Relaxed structures: Pnma GdAlO3(100) on P41212 SiO2(001)

2 cells of GdAlO3(100) on 3 of SiO2(001), with [001] along [100]; the film is strained by +0.4% and −5.0% in the plane and +2.2% along its normal. The learned potential PET-MAD placed the film on the substrate, for up to three pairs of terminations. DFT then relaxed up to 6 Å on each side of the interface, with the rest of the substrate held and the rest of the film rigid, and the same atoms of each slab alone.

The interface (28 Al, 28 Gd, 150 O and 33 Si atoms), relaxed in r2SCAN+rVV10:
239
Lattice="4.9536 0 0 0 14.861 0 0 0 50.4" pbc="T T F"
O 4.165 1.311 6.577
O 4.165 6.264 6.577
O 4.165 11.218 6.577
Si 0.475 0.944 7.322
Si 0.475 5.897 7.322
Si 0.475 10.851 7.322
O 1.103 4.433 7.489
O 1.103 9.387 7.489
O 1.103 14.34 7.489
O 1.343 1.916 8.258
O 1.343 6.87 8.258
O 1.343 11.824 8.258
Si 1.529 3.457 8.708
Si 1.529 8.41 8.708
Si 1.529 13.364 8.708
O 3.064 3.669 9.145
O 3.064 8.622 9.145
O 3.064 13.576 9.145
O 0.587 3.775 9.987
O 0.587 8.728 9.987
O 0.587 13.682 9.987
Si 4 3.99 10.42
Si 4 8.944 10.42
Si 4 13.897 10.42
O 3.791 0.576 10.858
O 3.791 5.529 10.858
O 3.791 10.483 10.858
O 3.651 3.046 11.678
O 3.651 7.999 11.678
O 3.651 12.953 11.678
Si 3.441 1.513 12.128
Si 3.441 6.466 12.128
Si 3.441 11.42 12.128
O 1.908 1.302 12.578
O 1.908 6.256 12.578
O 1.908 11.21 12.578
O 4.385 1.174 13.392
O 4.385 6.128 13.392
O 4.385 11.082 13.392
Si 0.964 0.964 13.842
Si 0.964 5.918 13.842
Si 0.964 10.872 13.842
O 1.174 4.385 14.292
O 1.174 9.338 14.292
O 1.174 14.292 14.292
O 1.302 1.908 15.106
O 1.302 6.862 15.106
O 1.302 11.815 15.106
Si 1.513 3.441 15.556
Si 1.513 8.395 15.556
Si 1.513 13.348 15.556
O 3.046 3.651 16.006
O 3.046 8.605 16.006
O 3.046 13.559 16.006
O 0.569 3.779 16.819
O 0.569 8.733 16.819
O 0.569 13.687 16.819
Si 3.989 3.989 17.269
Si 3.989 8.943 17.269
Si 3.989 13.897 17.269
O 3.779 0.569 17.719
O 3.779 5.523 17.719
O 3.779 10.476 17.719
O 3.651 3.046 18.533
O 3.651 7.999 18.533
O 3.651 12.953 18.533
Si 3.441 1.513 18.983
Si 3.441 6.466 18.983
Si 3.441 11.42 18.983
O 1.869 1.299 19.295
O 1.906 6.346 19.461
O 1.945 11.079 19.494
O 4.386 6.093 20.241
O 4.351 1.127 20.25
O 4.421 11.191 20.255
Si 0.967 0.913 20.565
Si 0.969 5.956 20.719
Si 0.963 10.868 20.766
O 1.223 14.237 20.98
O 1.31 4.415 21.079
O 0.936 9.372 21.363
O 1.379 1.843 21.796
O 1.203 6.881 22.025
O 1.457 11.852 21.969
Si 1.623 3.37 22.256
Si 1.683 13.412 22.289
Si 1.081 8.379 22.644
O 3.157 3.453 22.696
O 3.206 13.757 22.705
O 2.402 8.794 23.429
O 0.6 3.611 23.479
O 4.219 1.179 23.634
O 0.75 13.815 23.563
O 4.839 8.478 23.707
Si 4.163 2.804 23.789
Si 4.199 14.436 23.794
Si 3.542 8.998 24.519
O 3.724 10.502 25.114
O 3.803 3.255 25.253
O 3.924 13.916 25.287
O 1.297 6.671 25.771
O 1.315 10.103 25.818
O 1.33 2.653 25.88
O 3.434 8.123 25.944
Gd 0.226 11.992 26.092
Gd 0.406 4.655 26.22
Al 2.735 10.552 26.733
O 3.187 1.017 26.804
Al 2.859 2.858 26.768
Al 2.763 6.545 26.792
O 2.408 12.374 26.759
O 2.598 4.75 26.883
Al 3.066 14.11 26.93
Gd 0.529 8.392 26.951
Gd 0.499 1.167 27.123
O 4.344 6.33 27.8
O 4.296 10.695 27.755
O 4.504 13.638 27.845
O 4.397 3.171 27.889
O 1.933 10.044 28.342
O 1.923 7.008 28.35
O 1.951 14.338 28.381
O 1.929 2.658 28.458
Gd 3.021 4.753 29.138
Gd 3.005 12.197 29.162
O 0.041 8.509 29.287
O 0.101 1.034 29.395
Al 0.413 6.642 29.428
Al 0.431 10.339 29.424
Al 0.447 2.94 29.491
Al 0.466 14.024 29.462
O 0.782 4.807 29.567
O 0.803 12.165 29.59
Gd 2.839 1.077 29.789
Gd 2.813 8.498 29.825
O 3.933 3.212 30.604
O 3.912 6.359 30.577
O 3.918 10.63 30.57
O 3.935 13.746 30.582
O 1.433 6.953 31.045
O 1.438 10.031 31.049
O 1.442 2.629 31.08
O 1.457 14.349 31.056
Gd 0.343 4.775 31.88
Gd 0.343 12.205 31.88
O 3.298 1.059 32.081
O 3.298 8.49 32.081
Al 2.91 2.917 32.175
Al 2.91 6.632 32.175
Al 2.91 10.347 32.175
Al 2.91 14.063 32.175
O 2.522 4.775 32.27
O 2.522 12.205 32.27
Gd 0.524 1.059 32.469
Gd 0.524 8.49 32.469
O 4.354 3.261 33.312
O 4.352 6.289 33.315
O 4.354 10.691 33.312
O 4.352 13.719 33.315
O 1.876 2.574 33.733
O 1.876 6.975 33.733
O 1.876 10.005 33.733
O 1.876 14.406 33.733
Gd 3 4.775 34.577
Gd 3 12.205 34.577
O 0.045 1.06 34.778
O 0.045 8.49 34.778
Al 0.433 2.917 34.872
Al 0.433 6.633 34.871
Al 0.433 10.347 34.872
Al 0.433 14.063 34.871
O 0.821 4.774 34.966
O 0.821 12.205 34.966
Gd 2.819 1.06 35.166
Gd 2.819 8.49 35.166
O 3.944 3.261 36.009
O 3.945 6.289 36.011
O 3.944 10.691 36.009
O 3.945 13.719 36.011
O 1.466 2.574 36.431
O 1.468 6.976 36.43
O 1.466 10.005 36.431
O 1.468 14.407 36.43
Gd 0.343 4.775 37.274
Gd 0.343 12.205 37.274
O 3.298 1.059 37.474
O 3.298 8.49 37.474
Al 2.91 2.917 37.568
Al 2.91 6.632 37.569
Al 2.91 10.347 37.568
Al 2.91 14.063 37.569
O 2.522 4.775 37.664
O 2.522 12.205 37.664
Gd 0.524 1.059 37.863
Gd 0.524 8.49 37.863
O 4.401 3.242 38.651
O 4.401 6.307 38.653
O 4.401 10.672 38.651
O 4.401 13.737 38.653
O 1.908 2.597 39.151
O 1.908 6.951 39.151
O 1.908 10.028 39.151
O 1.908 14.382 39.151
Gd 2.993 4.775 39.905
Gd 2.993 12.205 39.905
O 0.041 1.059 40.159
O 0.041 8.489 40.159
Al 0.437 2.928 40.267
Al 0.437 6.62 40.267
Al 0.437 10.359 40.267
Al 0.437 14.051 40.267
O 0.826 4.774 40.394
O 0.826 12.205 40.394
Gd 2.774 1.059 40.598
Gd 2.774 8.489 40.598
O 3.874 3.212 41.271
O 3.876 6.335 41.273
O 3.874 10.643 41.271
O 3.876 13.765 41.273
O 1.427 2.603 41.89
O 1.427 6.944 41.891
O 1.427 10.034 41.89
O 1.427 14.375 41.891
Al 3 3 42.842
Gd 0.346 4.777 42.75
Al 3 6.549 42.843
Al 3 10.431 42.842
Gd 0.346 12.207 42.75
Al 3 13.979 42.843
O 3.067 1.059 42.989
O 3.067 8.489 42.989
O 2.516 4.775 43.107
O 2.516 12.205 43.107
Gd 0.353 1.061 43.316
Gd 0.353 8.491 43.316
O 4.489 3.033 43.875
O 4.49 6.518 43.876
O 4.489 10.463 43.875
O 4.49 13.948 43.876

The strained slab of Pnma GdAlO3(100) alone (28 Al, 28 Gd and 84 O atoms), relaxed in r2SCAN+rVV10:
140
Lattice="4.9536 0 0 0 14.861 0 0 0 32" pbc="T T F"
O 1.354 2.804 6.944
O 1.353 6.736 6.944
O 1.354 10.235 6.944
O 1.353 14.166 6.944
Gd 0.494 4.77 7.489
Gd 0.494 12.2 7.489
O 3.278 1.055 7.747
O 3.278 8.485 7.747
O 2.793 4.77 7.816
O 2.793 12.2 7.816
Al 2.82 2.836 7.994
Al 2.82 6.704 7.994
Al 2.82 10.266 7.994
Al 2.82 14.135 7.994
Gd 0.524 1.055 8.091
Gd 0.524 8.485 8.091
O 4.385 3.199 8.96
O 4.385 6.341 8.96
O 4.385 10.63 8.96
O 4.385 13.771 8.96
O 1.934 2.648 9.555
O 1.935 6.892 9.555
O 1.934 10.078 9.555
O 1.935 14.322 9.555
Gd 3.047 4.77 10.253
Gd 3.047 12.201 10.253
O 0.093 1.055 10.479
O 0.093 8.485 10.479
Al 0.437 2.904 10.59
Al 0.438 6.635 10.589
Al 0.437 10.335 10.59
Al 0.438 14.066 10.589
O 0.789 4.77 10.663
O 0.789 12.2 10.663
Gd 2.84 1.055 10.937
Gd 2.84 8.485 10.937
O 3.928 3.21 11.714
O 3.929 6.33 11.714
O 3.928 10.64 11.714
O 3.929 13.761 11.714
O 1.446 2.612 12.195
O 1.447 6.927 12.195
O 1.446 10.043 12.195
O 1.447 14.358 12.195
Gd 0.349 4.77 13.009
Gd 0.349 12.2 13.009
O 3.304 1.055 13.209
O 3.304 8.485 13.209
Al 2.916 2.912 13.303
Al 2.916 6.628 13.303
Al 2.916 10.343 13.303
Al 2.916 14.058 13.303
O 2.528 4.77 13.399
O 2.528 12.201 13.399
Gd 0.53 1.055 13.598
Gd 0.53 8.485 13.598
O 4.359 3.256 14.441
O 4.358 6.284 14.443
O 4.359 10.687 14.441
O 4.358 13.714 14.443
O 1.882 2.57 14.862
O 1.882 6.971 14.862
O 1.882 10 14.862
O 1.882 14.401 14.862
Gd 3.006 4.77 15.706
Gd 3.006 12.2 15.706
O 0.051 1.055 15.907
O 0.051 8.485 15.907
Al 0.439 2.912 16
Al 0.439 6.628 16
Al 0.439 10.342 16
Al 0.439 14.059 16
O 0.827 4.77 16.095
O 0.827 12.2 16.095
Gd 2.825 1.055 16.295
Gd 2.825 8.486 16.295
O 3.95 3.256 17.138
O 3.951 6.284 17.14
O 3.95 10.687 17.138
O 3.951 13.715 17.14
O 1.472 2.57 17.56
O 1.474 6.972 17.559
O 1.472 10 17.56
O 1.474 14.402 17.559
Gd 0.349 4.77 18.403
Gd 0.349 12.2 18.403
O 3.304 1.055 18.603
O 3.304 8.485 18.603
Al 2.916 2.912 18.697
Al 2.916 6.628 18.697
Al 2.916 10.343 18.697
Al 2.916 14.058 18.697
O 2.528 4.77 18.793
O 2.528 12.201 18.793
Gd 0.53 1.055 18.992
Gd 0.53 8.485 18.992
O 4.407 3.237 19.78
O 4.407 6.302 19.782
O 4.407 10.668 19.78
O 4.407 13.733 19.782
O 1.914 2.593 20.28
O 1.914 6.947 20.28
O 1.914 10.023 20.28
O 1.914 14.377 20.28
Gd 2.999 4.77 21.034
Gd 2.999 12.201 21.034
O 0.047 1.054 21.287
O 0.047 8.485 21.287
Al 0.443 2.923 21.396
Al 0.443 6.616 21.396
Al 0.443 10.354 21.396
Al 0.443 14.046 21.396
O 0.832 4.77 21.523
O 0.832 12.2 21.523
Gd 2.78 1.054 21.727
Gd 2.78 8.485 21.727
O 3.88 3.208 22.4
O 3.882 6.33 22.402
O 3.88 10.638 22.4
O 3.882 13.761 22.402
O 1.432 2.599 23.019
O 1.433 6.94 23.02
O 1.432 10.029 23.019
O 1.433 14.37 23.02
Gd 0.352 4.772 23.879
Gd 0.352 12.203 23.879
Al 3.006 2.995 23.97
Al 3.006 6.544 23.971
Al 3.006 10.426 23.97
Al 3.006 13.975 23.971
O 3.073 1.054 24.118
O 3.073 8.485 24.118
O 2.522 4.77 24.236
O 2.522 12.201 24.236
Gd 0.358 1.056 24.445
Gd 0.358 8.487 24.445
O 4.495 3.028 25.004
O 4.496 6.513 25.005
O 4.495 10.459 25.004
O 4.496 13.944 25.005

The interface (28 Al, 28 Gd, 150 O and 33 Si atoms), relaxed in r2SCAN+rVV10:
239
Lattice="4.9536 0 0 0 14.861 0 0 0 51.2" pbc="T T F"
O 3.043 1.301 6.849
O 3.043 6.255 6.849
O 3.043 11.208 6.849
Si 1.907 0.943 7.775
Si 1.907 5.896 7.775
Si 1.907 10.85 7.775
O 1.261 4.457 8.074
O 1.261 9.41 8.074
O 1.261 14.364 8.074
O 1.221 1.936 8.846
O 1.221 6.889 8.846
O 1.221 11.843 8.846
Si 1.504 3.454 9.321
Si 1.504 8.407 9.321
Si 1.504 13.361 9.321
O 3.039 3.633 9.794
O 3.039 8.587 9.794
O 3.039 13.54 9.794
O 0.56 3.786 10.582
O 0.56 8.74 10.582
O 0.56 13.693 10.582
Si 3.986 3.989 11.049
Si 3.986 8.943 11.049
Si 3.986 13.896 11.049
O 3.769 0.571 11.492
O 3.769 5.525 11.492
O 3.769 10.479 11.492
O 3.651 3.046 12.314
O 3.651 7.999 12.314
O 3.651 12.953 12.314
Si 3.441 1.513 12.764
Si 3.441 6.466 12.764
Si 3.441 11.42 12.764
O 1.908 1.302 13.213
O 1.908 6.256 13.213
O 1.908 11.21 13.213
O 4.385 1.174 14.028
O 4.385 6.128 14.028
O 4.385 11.082 14.028
Si 0.964 0.964 14.477
Si 0.964 5.918 14.477
Si 0.964 10.872 14.477
O 1.174 4.385 14.927
O 1.174 9.338 14.927
O 1.174 14.292 14.927
O 1.302 1.908 15.741
O 1.302 6.862 15.741
O 1.302 11.815 15.741
Si 1.513 3.441 16.191
Si 1.513 8.395 16.191
Si 1.513 13.348 16.191
O 3.046 3.651 16.641
O 3.046 8.605 16.641
O 3.046 13.559 16.641
O 0.569 3.779 17.455
O 0.569 8.733 17.455
O 0.569 13.687 17.455
Si 3.989 3.989 17.905
Si 3.989 8.943 17.905
Si 3.989 13.897 17.905
O 3.779 0.569 18.355
O 3.779 5.523 18.355
O 3.779 10.476 18.355
O 3.651 3.046 19.169
O 3.651 7.999 19.169
O 3.651 12.953 19.169
Si 3.441 1.513 19.619
Si 3.441 6.466 19.619
Si 3.441 11.42 19.619
O 1.871 1.288 19.947
O 1.947 5.952 19.974
O 1.936 11.21 20.182
O 4.33 1.294 20.923
O 4.473 6.21 20.874
O 4.394 11.076 20.869
Si 0.928 0.971 21.207
Si 1.047 5.873 21.319
Si 0.937 10.94 21.432
O 0.938 14.253 21.517
O 1.1 9.447 22.013
O 1.064 4.458 22.113
O 1.847 6.954 22.223
O 1.407 1.859 22.461
O 1.123 11.953 22.687
Si 1.287 13.538 22.918
Si 1.671 8.332 23.014
Si 1.042 3.255 23.203
O 2.84 13.907 23.167
O 3.05 8.921 23.66
O 4.55 3.13 23.885
O 0.577 7.88 24.138
O 0.328 14.165 24.106
O 2.116 3.413 24.389
Si 3.688 14.271 24.49
Si 4.062 8.259 24.767
O 3.256 0.968 24.922
Si 3.437 2.622 24.917
O 3.249 7.014 25.358
O 3.116 13.346 25.662
O 4.653 9.185 25.977
O 0.359 5.198 26.347
O 0.568 1.743 26.354
O 0.549 12.618 26.426
O 3.4 3.044 26.519
Gd 1.421 7.129 26.598
Gd 1.507 14.595 26.779
Al 3.944 12.793 27.294
Al 4.077 1.559 27.443
O 3.505 10.982 27.393
Gd 1.341 3.487 27.457
Al 4.071 5.647 27.467
O 4.281 14.657 27.508
Al 3.853 9.202 27.582
Gd 1.306 11.077 27.645
O 4.401 7.367 27.714
O 2.43 5.634 28.134
O 2.245 8.754 28.226
O 2.482 1.365 28.412
O 2.407 13.137 28.437
O 4.918 2.073 28.942
O 4.854 5.056 28.982
O 4.839 9.445 29.042
O 4.873 12.56 29.024
Gd 3.792 14.641 29.734
O 1.83 3.562 29.851
Gd 3.847 7.267 29.863
Al 1.455 1.687 29.996
Al 1.414 5.362 30.015
Al 1.397 9.113 30.022
O 1.762 10.957 29.957
Al 1.406 12.856 30.04
O 1.125 7.221 30.139
O 1.07 14.716 30.169
Gd 3.991 3.514 30.42
Gd 3.958 11.03 30.385
O 2.898 1.409 31.167
O 2.882 5.66 31.151
O 2.863 8.828 31.159
O 2.866 13.117 31.187
O 0.426 2.007 31.637
O 0.411 5.103 31.635
O 0.399 9.375 31.645
O 0.408 12.541 31.661
Gd 1.508 7.258 32.466
Gd 1.508 14.688 32.466
O 3.507 3.542 32.666
O 3.507 10.973 32.666
Al 3.894 1.685 32.761
Al 3.895 5.4 32.761
Al 3.894 9.115 32.761
Al 3.895 12.83 32.761
O 4.282 7.258 32.856
O 4.282 14.688 32.856
Gd 1.327 3.542 33.055
Gd 1.327 10.973 33.055
O 2.452 1.341 33.9
O 2.451 5.744 33.898
O 2.452 8.771 33.9
O 2.451 13.174 33.898
O 4.928 2.028 34.319
O 4.929 5.057 34.319
O 4.928 9.458 34.319
O 4.929 12.488 34.319
Gd 3.804 7.258 35.163
Gd 3.804 14.688 35.163
O 1.806 3.543 35.364
O 1.806 10.973 35.364
Al 1.418 1.685 35.457
Al 1.418 5.399 35.458
Al 1.418 9.116 35.457
Al 1.418 12.83 35.458
O 1.03 7.257 35.552
O 1.03 14.688 35.552
Gd 3.986 3.543 35.752
Gd 3.986 10.973 35.752
O 2.86 1.341 36.597
O 2.861 5.744 36.595
O 2.86 8.772 36.597
O 2.861 13.174 36.595
O 0.383 2.029 37.016
O 0.385 5.057 37.017
O 0.383 9.459 37.016
O 0.385 12.488 37.017
Gd 1.508 7.258 37.86
Gd 1.508 14.688 37.86
O 3.507 3.542 38.06
O 3.507 10.973 38.06
Al 3.894 1.685 38.154
Al 3.895 5.4 38.154
O 4.282 7.258 38.25
Al 3.894 9.115 38.154
Al 3.895 12.83 38.154
O 4.282 14.688 38.25
Gd 1.327 3.542 38.449
Gd 1.327 10.973 38.449
O 2.404 1.359 39.239
O 2.403 5.724 39.237
O 2.404 8.79 39.239
O 2.403 13.155 39.237
O 4.896 2.004 39.737
O 4.897 5.08 39.737
O 4.896 9.434 39.737
O 4.897 12.511 39.737
Gd 3.812 7.258 40.491
Gd 3.812 14.688 40.491
O 1.81 3.542 40.744
O 1.81 10.973 40.744
Al 1.414 1.673 40.853
Al 1.414 5.411 40.853
Al 1.414 9.103 40.853
Al 1.414 12.841 40.853
O 1.025 7.257 40.98
O 1.025 14.688 40.98
Gd 4.03 3.542 41.184
Gd 4.03 10.972 41.184
O 2.929 1.387 41.859
O 2.931 5.695 41.857
O 2.929 8.818 41.859
O 2.931 13.126 41.857
O 0.424 1.997 42.477
O 0.424 5.086 42.476
O 0.424 9.427 42.477
O 0.424 12.517 42.476
Gd 1.505 7.26 43.336
Gd 1.505 14.69 43.336
Al 3.804 1.601 43.428
Al 3.805 5.483 43.428
Al 3.804 9.032 43.428
Al 3.805 12.914 43.428
O 3.737 3.542 43.575
O 3.737 10.972 43.575
O 4.288 7.258 43.693
O 4.288 14.688 43.693
Gd 1.498 3.544 43.902
Gd 1.498 10.974 43.902
O 2.314 1.57 44.462
O 2.315 5.516 44.461
O 2.314 9.001 44.462
O 2.315 12.946 44.461
